Relaxed structures: Fm-3m Li2Te(110) on F-43m YPtSb(100)

3 cells of Li2Te(110) on 4 of YPtSb(100), with [001] along [001]; the film is strained by +1.3% and −4.5% in the plane and +0.7% along its normal. The learned potential PET-MAD placed the film on the substrate, for up to three pairs of terminations. DFT then relaxed up to 6 Å on each side of the interface, with the rest of the substrate held and the rest of the film rigid, and the same atoms of each slab alone.

The interface (48 Li, 28 Pt, 28 Sb, 24 Te and 28 Y atoms), relaxed in r2SCAN+rVV10:
156
Lattice="4.6425 4.6425 0 -9.285 9.285 0 0 0 53.76" pbc="T T F"
Pt 0.003 2.327 6.75
Pt -4.64 6.97 6.75
Sb -2.248 6.967 7.837
Sb 2.256 6.968 7.832
Sb -6.891 11.61 7.837
Sb -2.387 11.611 7.832
Y 0.005 4.763 7.892
Y 0.004 9.173 7.891
Y -4.638 9.406 7.892
Y -4.639 13.815 7.891
Pt -2.323 4.646 9.514
Pt 2.321 4.645 9.514
Pt -6.965 9.289 9.514
Pt -2.321 9.288 9.514
Y -2.32 2.324 11.157
Y 2.325 2.325 11.158
Sb -4.639 4.644 11.155
Sb 0.003 4.645 11.155
Y -6.963 6.967 11.157
Y -2.318 6.967 11.158
Sb -9.282 9.286 11.155
Sb -4.639 9.288 11.155
Pt 0 2.321 12.781
Pt -4.643 6.964 12.781
Pt 0 6.964 12.781
Pt -4.643 11.606 12.781
Y 0 0 14.423
Sb -2.321 2.321 14.423
Sb 2.321 2.321 14.423
Y -4.643 4.643 14.423
Y 0 4.643 14.423
Sb -6.964 6.964 14.423
Sb -2.321 6.964 14.423
Y -4.643 9.285 14.423
Pt -2.321 4.643 16.064
Pt 2.321 4.643 16.064
Pt -6.964 9.285 16.064
Pt -2.321 9.285 16.064
Sb 0 0 17.706
Y -2.321 2.321 17.706
Y 2.321 2.321 17.706
Sb -4.643 4.643 17.706
Sb 0 4.643 17.706
Y -6.964 6.964 17.706
Y -2.321 6.964 17.706
Sb -4.643 9.285 17.706
Pt 0 2.321 19.347
Pt -4.643 6.964 19.347
Pt 0 6.964 19.347
Pt -4.643 11.606 19.347
Y 0 0 20.988
Sb -2.321 2.321 20.988
Sb 2.321 2.321 20.988
Y -4.643 4.643 20.988
Y 0 4.643 20.988
Sb -6.964 6.964 20.988
Sb -2.321 6.964 20.988
Y -4.643 9.285 20.988
Pt -2.321 4.643 22.63
Pt 2.321 4.643 22.63
Pt -6.964 9.285 22.63
Pt -2.321 9.285 22.63
Y -2.327 2.331 24.273
Y 2.303 2.322 24.252
Sb 4.635 4.643 24.255
Sb 0.003 4.655 24.288
Y -6.942 6.963 24.254
Y -2.312 6.954 24.273
Sb -4.633 9.283 24.255
Sb 0 9.273 24.288
Pt -4.641 11.604 25.847
Pt -0.017 2.326 25.89
Pt -4.622 6.96 25.89
Pt 0.004 6.965 25.926
Y 4.544 4.662 27.494
Y -4.542 9.264 27.496
Sb -6.93 11.627 27.506
Sb -2.354 11.582 27.513
Y 0.136 4.612 27.619
Sb -2.256 6.974 27.571
Sb 2.266 6.956 27.573
Y -0.126 9.316 27.62
Pt -6.963 9.283 28.842
Pt -2.319 4.643 28.937
Li 2.121 2.5 30.374
Li -6.692 6.81 30.39
Te -0.492 3.352 30.829
Te -4.08 5.947 30.843
Li -1.309 6.053 30.876
Li 1.377 7.875 30.886
Li -0.193 0.678 31.238
Li -4.321 8.627 31.233
Te -6.896 9.303 31.464
Li -1.827 2.072 33.243
Te 3.159 3.97 33.205
Li 0.466 4.28 33.212
Li -5.01 5.013 33.227
Te 0.044 6.967 33.173
Li -2.723 7.231 33.245
Te -3.054 9.983 33.21
Li -5.686 10.595 33.423
Li -3.487 12.649 33.411
Li -0.361 0.374 35.547
Li 2.009 2.742 35.548
Te -0.724 3.105 35.547
Li -3.456 3.469 35.547
Li -1.086 5.837 35.548
Te -3.819 6.2 35.547
Li -6.551 6.564 35.547
Li -4.181 8.932 35.548
Te -6.914 9.295 35.547
Li -1.86 1.968 37.857
Te 3.144 3.879 37.856
Li 0.413 4.242 37.856
Li -4.955 5.063 37.857
Te 0.05 6.974 37.856
Li -2.682 7.337 37.856
Li -8.05 8.158 37.857
Te -3.046 10.069 37.856
Li -5.777 10.432 37.856
Li -0.361 0.374 40.165
Li 2.009 2.742 40.166
Te -0.724 3.105 40.164
Li -3.456 3.469 40.165
Li -1.086 5.837 40.166
Te -3.819 6.2 40.164
Li -6.551 6.564 40.165
Li -4.181 8.932 40.166
Te -6.914 9.295 40.164
Li -1.86 1.968 42.474
Te 3.144 3.879 42.473
Li 0.413 4.242 42.473
Li -4.955 5.063 42.474
Te 0.05 6.974 42.473
Li -2.682 7.337 42.473
Li -8.05 8.158 42.474
Te -3.046 10.069 42.473
Li -5.777 10.432 42.473
Li 2.029 2.759 44.771
Te -0.724 3.103 44.797
Li 4.258 4.992 44.777
Li -1.066 5.854 44.771
Te -3.818 6.198 44.797
Li 1.163 8.087 44.777
Li -4.161 8.949 44.771
Te -6.914 9.293 44.797
Li -1.932 11.182 44.777
Li 0.549 4.374 46.901
Li 2.649 6.474 46.908
Li -2.546 7.469 46.901
Li -0.446 9.569 46.908
Li -5.641 10.564 46.901
Li -3.541 12.665 46.908
Te 3.146 3.874 47.074
Te 0.051 6.97 47.074
Te -3.044 10.065 47.074

The strained slab of Fm-3m Li2Te(110) alone (48 Li and 24 Te atoms), relaxed in r2SCAN+rVV10:
72
Lattice="4.6425 4.6425 0 -9.285 9.285 0 0 0 30.24" pbc="T T F"
Te -0.717 3.105 7.061
Te -3.815 6.197 7.06
Te -6.904 9.298 7.061
Li -0.213 0.512 7.239
Li 1.875 2.606 7.237
Li -3.31 3.606 7.241
Li -1.221 5.7 7.234
Li -6.409 6.703 7.237
Li -4.313 8.791 7.238
Te 3.152 3.881 9.333
Te 0.055 6.975 9.333
Te -3.039 10.071 9.333
Li -1.833 1.989 9.356
Li 0.4 4.225 9.353
Li -4.93 5.084 9.356
Li -2.695 7.319 9.352
Li -8.022 8.18 9.356
Li -5.788 10.416 9.353
Li -0.356 0.378 11.653
Li 2.014 2.746 11.654
Te -0.719 3.109 11.653
Li -3.451 3.473 11.653
Li -1.081 5.841 11.654
Te -3.814 6.204 11.653
Li -6.546 6.568 11.653
Li -4.176 8.936 11.654
Te -6.909 9.299 11.653
Li -1.855 1.972 13.963
Te 3.15 3.883 13.962
Li 0.418 4.246 13.962
Li -4.95 5.067 13.963
Te 0.055 6.978 13.962
Li -2.677 7.341 13.962
Li -8.045 8.162 13.963
Te -3.04 10.073 13.962
Li -5.772 10.436 13.962
Li -0.356 0.378 16.27
Li 2.014 2.746 16.272
Te -0.719 3.109 16.27
Li -3.451 3.473 16.27
Li -1.081 5.841 16.272
Te -3.814 6.204 16.27
Li -6.546 6.568 16.27
Li -4.176 8.936 16.272
Te -6.909 9.299 16.27
Li -1.855 1.972 18.58
Te 3.15 3.883 18.579
Li 0.418 4.246 18.579
Li -4.95 5.067 18.58
Te 0.055 6.978 18.579
Li -2.677 7.341 18.579
Li -8.045 8.162 18.58
Te -3.04 10.073 18.579
Li -5.772 10.436 18.579
Li 2.034 2.763 20.876
Te -0.718 3.107 20.903
Li 4.264 4.997 20.883
Li -1.061 5.858 20.876
Te -3.813 6.202 20.903
Li 1.169 8.091 20.883
Li -4.156 8.953 20.876
Te -6.908 9.297 20.903
Li -1.926 11.187 20.883
Li 0.555 4.378 23.007
Li 2.654 6.479 23.013
Li -2.541 7.473 23.007
Li -0.441 9.574 23.013
Li -5.636 10.568 23.007
Li -3.536 12.669 23.013
Te 3.151 3.879 23.18
Te 0.056 6.974 23.18
Te -3.039 10.069 23.18
